Relaxed structures: P63/mmc Mg(10-10) on Pnnm PtGe2(101)

7 cells of Mg(10-10) on 3 of PtGe2(101), with [1-21-3] along [010]; the film is strained by +4.8% and −0.1% in the plane and −2.0% along its normal. The learned potential PET-MAD placed the film on the substrate, for up to three pairs of terminations. DFT then relaxed up to 6 Å on each side of the interface, with the rest of the substrate held and the rest of the film rigid, and the same atoms of each slab alone.

The interface (Ge60Mg70Pt30), relaxed in r2SCAN+rVV10:
160
Lattice="6.2158 0 0 0 19.3957 0 0 0 38.4" pbc="T T F"
Ge 0.83 1.388 7.161
Ge 2.301 4.624 7.158
Ge 0.83 7.853 7.161
Ge 2.301 11.089 7.158
Ge 0.83 14.318 7.161
Ge 2.301 17.554 7.158
Pt 3.066 2.34 7.516
Pt 0.062 5.572 7.516
Pt 3.066 8.805 7.516
Pt 0.062 12.037 7.516
Pt 3.066 15.271 7.516
Pt 0.062 18.502 7.516
Ge 3.967 0.017 7.632
Ge 5.377 3.249 7.629
Ge 3.967 6.482 7.632
Ge 5.377 9.714 7.629
Ge 3.967 12.948 7.632
Ge 5.377 16.179 7.629
Ge 2.303 3.183 9.69
Ge 0.808 6.415 9.696
Ge 2.303 9.648 9.69
Ge 0.808 12.88 9.696
Ge 2.303 16.113 9.69
Ge 0.808 19.345 9.696
Pt 3.123 0.797 10.032
Pt 6.203 4.026 10.032
Pt 3.123 7.262 10.032
Pt 6.203 10.492 10.032
Pt 3.123 13.727 10.032
Pt 6.203 16.957 10.032
Ge 5.404 1.696 10.425
Ge 3.921 4.928 10.424
Ge 5.404 8.161 10.425
Ge 3.921 11.393 10.424
Ge 5.404 14.626 10.425
Ge 3.921 17.858 10.424
Ge 2.319 1.815 12.216
Ge 0.789 5.048 12.216
Ge 2.319 8.28 12.216
Ge 0.789 11.513 12.216
Ge 2.319 14.745 12.216
Ge 0.789 17.978 12.216
Pt 0 2.671 12.653
Pt 3.108 5.904 12.653
Pt 0 9.136 12.653
Pt 3.108 12.369 12.653
Pt 0 15.602 12.653
Pt 3.108 18.834 12.653
Ge 5.427 0.295 13.089
Ge 3.897 3.527 13.089
Ge 5.427 6.76 13.089
Ge 3.897 9.993 13.089
Ge 5.427 13.225 13.089
Ge 3.897 16.458 13.089
Ge 0.784 16.578 14.839
Ge 2.288 0.368 14.854
Ge 0.819 3.588 14.868
Ge 2.307 6.828 14.864
Ge 0.807 10.047 14.85
Ge 2.325 13.289 14.864
Pt 0.006 14.189 15.229
Pt 0.01 1.24 15.311
Pt 3.101 4.468 15.289
Pt 0.011 7.675 15.309
Pt 3.098 10.915 15.304
Pt 3.087 17.4 15.286
Ge 3.889 2.108 15.716
Ge 5.447 5.316 15.716
Ge 3.896 8.555 15.731
Ge 5.416 11.776 15.651
Ge 5.394 18.273 15.747
Ge 3.892 15.041 15.752
Ge 0.854 15.131 17.399
Ge 2.127 18.271 17.49
Ge 0.757 2.163 17.619
Ge 2.38 5.404 17.564
Ge 0.799 8.65 17.563
Ge 2.317 11.889 17.597
Pt 0.038 12.821 17.758
Ge 3.729 0.684 17.965
Pt 3.067 9.557 18.011
Pt 3.132 16.02 18.033
Pt 6.114 19.236 18.041
Ge 5.293 3.982 18.058
Pt 0.105 6.308 18.119
Ge 4.043 7.214 18.134
Ge 5.44 10.484 18.187
Pt 3.008 3.073 18.29
Ge 3.936 13.647 18.347
Ge 5.499 16.811 18.384
Mg 5.22 1.697 19.912
Mg 0.99 4.326 19.863
Mg 2.096 7.241 19.884
Mg 3.453 18.089 19.913
Mg 1.372 15.423 20.002
Mg 2.09 1.489 20.336
Mg 1.085 10.008 20.286
Mg 5.802 12.632 20.259
Mg 4.114 9.815 20.384
Mg 3.85 4.37 20.555
Mg 5.429 6.992 20.605
Mg 4.458 15.373 20.561
Mg 0.276 18.279 20.569
Mg 2.733 12.665 20.67
Mg 4.193 0.202 22.51
Mg 6.036 2.978 22.501
Mg 1.563 5.693 22.559
Mg 0.636 14.077 22.64
Mg 2.387 16.838 22.572
Mg 3.228 8.354 22.675
Mg 5.017 11.287 22.748
Mg 2.899 2.926 23.247
Mg 0.143 8.482 23.163
Mg 1.922 11.207 23.23
Mg 5.489 16.848 23.239
Mg 1.099 0.217 23.259
Mg 4.662 5.664 23.33
Mg 3.74 14.067 23.314
Mg 5.073 1.558 25.231
Mg 0.633 4.329 25.231
Mg 2.409 7.1 25.231
Mg 4.185 9.871 25.231
Mg 5.961 12.642 25.231
Mg 1.521 15.412 25.231
Mg 3.297 18.183 25.231
Mg 1.963 1.557 26.038
Mg 3.739 4.327 26.038
Mg 5.515 7.098 26.038
Mg 1.075 9.869 26.038
Mg 2.851 12.64 26.038
Mg 4.627 15.411 26.038
Mg 0.187 18.181 26.038
Mg 4.187 0.173 27.95
Mg 5.963 2.944 27.95
Mg 1.523 5.715 27.95
Mg 3.299 8.485 27.95
Mg 5.075 11.256 27.95
Mg 0.635 14.027 27.95
Mg 2.411 16.798 27.95
Mg 1.077 0.17 28.676
Mg 2.853 2.941 28.676
Mg 4.629 5.712 28.676
Mg 0.189 8.483 28.676
Mg 1.965 11.253 28.676
Mg 3.741 14.024 28.676
Mg 5.517 16.795 28.676
Mg 5.077 1.554 30.664
Mg 0.637 4.325 30.664
Mg 2.413 7.096 30.664
Mg 4.189 9.867 30.664
Mg 5.965 12.638 30.664
Mg 1.525 15.408 30.664
Mg 3.301 18.179 30.664
Mg 1.97 1.553 31.3
Mg 3.746 4.324 31.3
Mg 5.521 7.095 31.3
Mg 1.082 9.866 31.3
Mg 2.858 12.636 31.3
Mg 4.634 15.407 31.3
Mg 0.194 18.178 31.3

The strained slab of P63/mmc Mg(10-10) alone (Mg70), relaxed in r2SCAN+rVV10:
70
Lattice="6.2158 0 0 0 19.3957 0 0 0 25.6" pbc="T T F"
Mg 5.052 1.55 7.139
Mg 0.612 4.32 7.14
Mg 2.388 7.091 7.137
Mg 4.165 9.861 7.139
Mg 5.943 12.632 7.139
Mg 1.504 15.401 7.138
Mg 3.28 18.174 7.137
Mg 1.943 1.551 7.77
Mg 3.721 4.321 7.767
Mg 5.497 7.091 7.77
Mg 1.056 9.863 7.769
Mg 2.835 12.632 7.769
Mg 4.611 15.404 7.769
Mg 0.171 18.174 7.769
Mg 4.16 0.168 9.763
Mg 5.941 2.935 9.764
Mg 1.499 5.708 9.763
Mg 3.273 8.479 9.764
Mg 5.048 11.249 9.763
Mg 0.603 14.024 9.764
Mg 2.382 16.792 9.762
Mg 1.053 0.169 10.481
Mg 2.832 2.94 10.481
Mg 4.607 5.709 10.481
Mg 0.165 8.48 10.481
Mg 1.939 11.251 10.482
Mg 3.712 14.025 10.481
Mg 5.49 16.798 10.482
Mg 5.045 1.555 12.395
Mg 0.605 4.326 12.395
Mg 2.381 7.096 12.395
Mg 4.157 9.867 12.395
Mg 5.933 12.638 12.395
Mg 1.493 15.409 12.395
Mg 3.269 18.18 12.395
Mg 1.935 1.553 13.201
Mg 3.711 4.324 13.201
Mg 5.486 7.095 13.201
Mg 1.047 9.865 13.201
Mg 2.822 12.636 13.201
Mg 4.599 15.407 13.201
Mg 0.159 18.178 13.201
Mg 4.158 0.169 15.113
Mg 5.934 2.94 15.113
Mg 1.494 5.711 15.113
Mg 3.27 8.482 15.113
Mg 5.046 11.253 15.113
Mg 0.606 14.023 15.113
Mg 2.382 16.794 15.113
Mg 1.049 0.166 15.84
Mg 2.825 2.937 15.84
Mg 4.601 5.708 15.84
Mg 0.161 8.479 15.84
Mg 1.937 11.25 15.84
Mg 3.713 14.021 15.84
Mg 5.489 16.791 15.84
Mg 5.049 1.551 17.827
Mg 0.609 4.322 17.827
Mg 2.385 7.092 17.827
Mg 4.161 9.863 17.827
Mg 5.937 12.634 17.827
Mg 1.497 15.405 17.827
Mg 3.273 18.176 17.827
Mg 1.941 1.549 18.463
Mg 3.717 4.32 18.463
Mg 5.493 7.091 18.463
Mg 1.053 9.862 18.463
Mg 2.829 12.633 18.463
Mg 4.605 15.403 18.463
Mg 0.165 18.174 18.463
